Relaxed crystal structures

CdInF5 (C2/c), relaxed in r2SCAN:
{"group": "C2/c", "cell": {"a": 9.18, "b": 6.657, "c": 7.948, "beta": 115.15}, "sites": [["Cd", "4e", 0, 0.4632, 0.25], ["In", "4a", 0, 0, 0], ["F", "4e", 0, 0.1043, 0.25], ["F", "8f", 0.0245, 0.3054, 0.9693], ["F", "8f", 0.2426, 0.0442, 0.632]]}

TlThF5 (P21/c), relaxed in r2SCAN:
{"group": "P2_1/c", "cell": {"a": 8.087, "b": 7.207, "c": 8.952, "beta": 117.8}, "sites": [["Tl", "4e", 0.0776, 0.13, 0.347], ["Th", "4e", 0.415, 0.6556, 0.6379], ["F", "4e", 0.1044, 0.6833, 0.5025], ["F", "4e", 0.328, 0.1392, 0.2136], ["F", "4e", 0.3348, 0.0787, 0.9271], ["F", "4e", 0.3419, 0.521, 0.1413], ["F", "4e", 0.3638, 0.7038, 0.875]]}

SrSbF5 (Pbcm), relaxed in r2SCAN:
{"group": "Pbcm", "cell": {"a": 4.397, "b": 8.792, "c": 11.21}, "sites": [["Sr", "4c", 0.0114, 0.25, 0], ["Sb", "4d", 0.3909, 0.0548, 0.25], ["F", "4d", 0.0736, 0.2152, 0.25], ["F", "8e", 0.0879, 0.5114, 0.6129], ["F", "8e", 0.4761, 0.7043, 0.1119]]}

BaGaF5 (P212121), relaxed in r2SCAN:
{"group": "P2_12_12_1", "cell": {"a": 4.933, "b": 5.676, "c": 13.935}, "sites": [["Ba", "4a", 0.2243, 0.1576, 0.1586], ["Ga", "4a", 0.1806, 0.1439, 0.4152], ["F", "4a", 0.0141, 0.8638, 0.0018], ["F", "4a", 0.035, 0.8952, 0.4848], ["F", "4a", 0.1194, 0.6499, 0.1701], ["F", "4a", 0.1621, 0.0732, 0.8292], ["F", "4a", 0.1895, 0.6007, 0.8444]]}

TlZrF5 (P21/c), relaxed in r2SCAN:
{"group": "P2_1/c", "cell": {"a": 7.321, "b": 7.956, "c": 7.957, "beta": 115.08}, "sites": [["Tl", "4e", 0.0669, 0.0378, 0.3017], ["Zr", "4e", 0.4886, 0.6623, 0.66], ["F", "4e", 0.1958, 0.7071, 0.5967], ["F", "4e", 0.2191, 0.2083, 0.668], ["F", "4e", 0.3219, 0.0078, 0.9346], ["F", "4e", 0.4816, 0.7104, 0.9315], ["F", "4e", 0.4942, 0.5648, 0.2082]]}

RbHfF5 (Cmce), relaxed in r2SCAN:
{"group": "Cmce", "cell": {"a": 13.331, "b": 7.903, "c": 7.898}, "sites": [["Rb", "8d", 0.2036, 0, 0], ["Hf", "8f", 0, 0.1621, 0.3385], ["F", "8d", 0.4124, 0, 0], ["F", "8f", 0, 0.0634, 0.7909], ["F", "8f", 0, 0.2095, 0.0646], ["F", "16g", 0.1442, 0.214, 0.2894]]}

BaAlF5 (P212121), relaxed in r2SCAN:
{"group": "P2_12_12_1", "cell": {"a": 4.872, "b": 5.624, "c": 13.691}, "sites": [["Ba", "4a", 0.2274, 0.1595, 0.3422], ["Al", "4a", 0.1786, 0.1495, 0.0841], ["F", "4a", 0.0272, 0.8439, 0.4988], ["F", "4a", 0.0499, 0.8997, 0.0197], ["F", "4a", 0.1075, 0.6493, 0.3318], ["F", "4a", 0.1496, 0.0476, 0.6671], ["F", "4a", 0.2013, 0.5946, 0.6481]]}

RaAlF5 (P212121), relaxed in r2SCAN:
{"group": "P2_12_12_1", "cell": {"a": 4.914, "b": 5.794, "c": 13.964}, "sites": [["Ra", "4a", 0.2278, 0.162, 0.3421], ["Al", "4a", 0.1716, 0.1523, 0.0826], ["F", "4a", 0.0338, 0.8401, 0.4993], ["F", "4a", 0.0454, 0.9096, 0.0192], ["F", "4a", 0.1122, 0.652, 0.3348], ["F", "4a", 0.1586, 0.0417, 0.6636], ["F", "4a", 0.2082, 0.5996, 0.6459]]}

KTeF5 (Pbcm), relaxed in r2SCAN:
{"group": "Pbcm", "cell": {"a": 4.678, "b": 9.189, "c": 11.302}, "sites": [["K", "4c", 0.0036, 0.25, 0], ["Te", "4d", 0.3804, 0.0619, 0.25], ["F", "4d", 0.0948, 0.2077, 0.25], ["F", "8e", 0.1186, 0.512, 0.6267], ["F", "8e", 0.4749, 0.6946, 0.1263]]}

CsTeF5 (Pnma), relaxed in r2SCAN:
{"group": "Pnma", "cell": {"a": 10.156, "b": 6.664, "c": 8.277}, "sites": [["Cs", "4c", 0.169, 0.25, 0.1342], ["Te", "4c", 0.0692, 0.25, 0.6373], ["F", "4c", 0.2497, 0.25, 0.6925], ["F", "8d", 0.0706, 0.0389, 0.8061], ["F", "8d", 0.1363, 0.0473, 0.4807]]}

NaTeF5 (Pnma), relaxed in r2SCAN:
{"group": "Pnma", "cell": {"a": 10.151, "b": 5.862, "c": 7.106}, "sites": [["Na", "4c", 0.0023, 0.25, 0.1791], ["Te", "4c", 0.2354, 0.25, 0.6503], ["F", "4c", 0.1925, 0.25, 0.3904], ["F", "8d", 0.099, 0.0165, 0.6453], ["F", "8d", 0.1352, 0.5232, 0.048]]}

CaAlF5 (P21/c), relaxed in r2SCAN:
{"group": "P2_1/c", "cell": {"a": 5.333, "b": 9.826, "c": 7.297, "beta": 109.8}, "sites": [["Ca", "4e", 0.0296, 0.0198, 0.2552], ["Al", "4e", 0.3953, 0.247, 0.5997], ["F", "4e", 0.1185, 0.1265, 0.5561], ["F", "4e", 0.152, 0.1184, 0.0091], ["F", "4e", 0.3414, 0.6382, 0.3613], ["F", "4e", 0.3637, 0.2122, 0.3411], ["F", "4e", 0.3876, 0.6091, 0.8159]]}
